Relaxed point defects in GeS (P213)

Each is one defect in a periodic cell, named by the atoms that it adds and removes. Nearby atoms may have rearranged, and its site needn't be the most stable one. Unless it was free, the lattice is the bulk crystal's, which may come from another functional.

N in place of one S atom (Ge32NS31, charge +1), relaxed in HSE06:
64
Lattice="11.1053 0 0 0 11.1053 0 0 0 11.1053" pbc="T T T"
Ge 0.286 3.115 0.323
Ge 5.105 8.376 0.387
Ge 3.049 0.349 0.487
Ge 2.737 5.889 0.506
S 5.954 10.684 0.467
S 2.821 9.061 0.732
S 2.581 3.494 0.801
S 0.657 0.597 0.971
S 6.176 2.755 2.026
S 10.377 8.159 2.043
Ge 8.024 8.553 2.449
Ge 8.464 3.318 2.453
Ge 10.764 5.841 2.526
Ge 5.909 0.482 2.769
S 3.536 0.679 2.795
S 8.997 0.855 2.823
Ge 5.12 5.985 2.811
S 2.021 6.298 2.773
S 7.537 6.215 2.891
Ge 0.116 1.074 3.089
Ge 2.442 8.679 3.108
Ge 2.808 3.039 3.221
S 4.816 8.278 3.505
N 0.987 2.527 3.71
S 8.191 3.499 4.842
S 8.424 9.039 4.797
S 10.404 6.081 4.887
Ge 8.413 0.327 5.117
S 5.077 5.09 5.097
Ge 10.758 8.426 5.13
Ge 5.902 2.795 5.193
Ge 8.04 5.877 5.247
S 10.86 0.369 5.468
Ge 0.618 2.795 5.61
Ge 2.727 10.79 5.846
Ge 5.254 8.043 5.88
Ge 2.816 5.176 5.991
S 5.054 10.423 6.192
S 2.855 2.058 6.305
S 2.905 7.579 6.256
S 10.426 8.358 7.543
S 6.241 2.865 7.589
Ge 8.602 2.45 8.012
Ge 8.02 8.013 8.012
Ge 10.855 10.639 7.958
Ge 5.9 5.217 8.081
S 2.088 10.377 8.154
S 3.508 4.845 8.269
S 9.063 4.805 8.418
Ge 0.369 5.044 8.374
S 7.643 10.374 8.44
Ge 2.522 8.017 8.602
Ge 5.254 10.763 8.557
Ge 3.126 2.468 8.688
S 0.714 2.769 9.086
S 4.871 8.435 9.076
S 8.209 2.036 10.377
S 6.186 4.929 10.449
S 8.401 7.571 10.372
Ge 5.87 2.569 10.718
Ge 8.546 5.185 10.747
S 0.456 5.959 10.66
Ge 10.673 8.253 10.746
Ge 8.248 10.747 10.731

N in place of one S atom (Ge32NS31, atomic moments summing to 0.7 μB), relaxed in HSE06:
64
Lattice="11.1053 0 0 0 11.1053 0 0 0 11.1053" pbc="T T T"
Ge 3.053 0.35 0.339
Ge 0.282 3.05 0.305
Ge 5.093 8.366 0.356
S 5.994 10.655 0.43
Ge 2.725 5.876 0.5
S 0.671 0.657 0.691
S 2.812 9.065 0.686
S 2.563 3.495 0.803
S 6.257 2.7 2.054
S 10.396 8.184 2.062
Ge 8.59 3.174 2.469
Ge 8.044 8.594 2.499
Ge 10.781 5.872 2.569
Ge 5.936 0.41 2.728
S 3.552 0.649 2.672
Ge 5.16 5.999 2.811
S 2.046 6.323 2.769
S 9.112 0.775 2.861
S 7.578 6.248 2.908
Ge 0.342 0.67 2.988
Ge 2.448 8.714 3.076
Ge 2.764 2.922 3.236
S 4.828 8.296 3.491
N 0.981 2.271 3.659
S 8.444 9.053 4.848
S 8.241 3.496 4.852
S 10.439 6.154 4.926
Ge 8.398 0.353 5.138
S 5.098 5.098 5.086
Ge 5.948 2.8 5.194
Ge 10.781 8.518 5.203
Ge 8.082 5.882 5.251
Ge 0.546 2.693 5.505
S 10.696 0.408 5.896
Ge 2.817 5.185 5.948
Ge 5.241 8.082 5.874
Ge 2.636 10.792 5.86
S 2.902 7.603 6.239
S 4.985 10.447 6.187
S 2.808 2.053 6.294
S 6.245 2.889 7.602
S 10.401 8.399 7.601
Ge 8.603 2.489 8.037
Ge 8.023 8.012 8.017
Ge 5.887 5.227 8.1
S 3.493 4.852 8.243
S 2.068 10.41 8.179
Ge 10.771 10.699 8.205
Ge 0.356 5.125 8.374
S 7.62 10.387 8.405
S 9.046 4.845 8.453
Ge 5.225 10.775 8.547
Ge 2.497 8.049 8.586
Ge 3.082 2.486 8.661
S 0.693 2.843 9.031
S 4.857 8.441 9.052
S 8.199 2.048 10.392
S 8.39 7.593 10.393
S 6.169 4.926 10.473
S 0.442 5.982 10.672
Ge 8.288 10.748 10.681
Ge 5.867 2.562 10.765
Ge 8.532 5.205 10.785
Ge 10.675 8.269 10.754

N in place of one S atom (Ge32NS31, charge -1), relaxed in HSE06:
64
Lattice="11.1053 0 0 0 11.1053 0 0 0 11.1053" pbc="T T T"
Ge 3.005 0.374 0.316
Ge 0.279 2.994 0.314
Ge 5.073 8.38 0.352
S 6 10.658 0.424
Ge 2.719 5.873 0.501
S 0.672 0.674 0.66
S 2.797 9.069 0.676
S 2.552 3.505 0.799
S 6.253 2.704 2.059
S 10.402 8.167 2.059
Ge 8.622 3.098 2.468
Ge 8.052 8.591 2.489
S 3.554 0.638 2.648
Ge 10.798 5.859 2.573
Ge 5.934 0.418 2.725
Ge 5.177 5.988 2.808
S 2.057 6.326 2.768
S 9.116 0.77 2.852
S 7.597 6.242 2.89
Ge 0.488 0.476 3.112
Ge 2.475 8.74 3.078
Ge 2.704 2.917 3.256
S 4.867 8.279 3.482
N 0.951 2.261 3.647
S 8.432 9.061 4.834
S 8.255 3.507 4.853
S 10.455 6.193 4.923
Ge 8.372 0.375 5.084
S 5.108 5.097 5.086
Ge 5.968 2.795 5.195
Ge 8.104 5.894 5.23
Ge 10.77 8.587 5.199
Ge 0.52 2.712 5.45
Ge 2.821 5.178 5.929
Ge 5.237 8.086 5.872
Ge 2.603 10.84 5.851
S 10.62 0.433 5.983
S 2.899 7.603 6.225
S 4.956 10.448 6.18
S 2.824 2.078 6.306
S 6.245 2.894 7.607
S 10.392 8.405 7.6
Ge 8.608 2.5 8.039
Ge 8.021 8.02 8.017
Ge 5.884 5.227 8.101
S 3.49 4.857 8.231
S 2.053 10.421 8.168
Ge 10.743 10.71 8.247
Ge 0.35 5.148 8.371
S 7.611 10.392 8.408
S 9.037 4.858 8.452
Ge 5.213 10.782 8.541
Ge 2.487 8.062 8.568
Ge 3.06 2.491 8.668
S 0.679 2.875 9.015
S 4.847 8.45 9.042
S 8.196 2.053 10.4
S 8.393 7.601 10.391
S 6.169 4.927 10.472
S 0.438 5.999 10.67
Ge 8.29 10.751 10.691
Ge 5.859 2.558 10.781
Ge 8.537 5.208 10.789
Ge 10.682 8.281 10.758
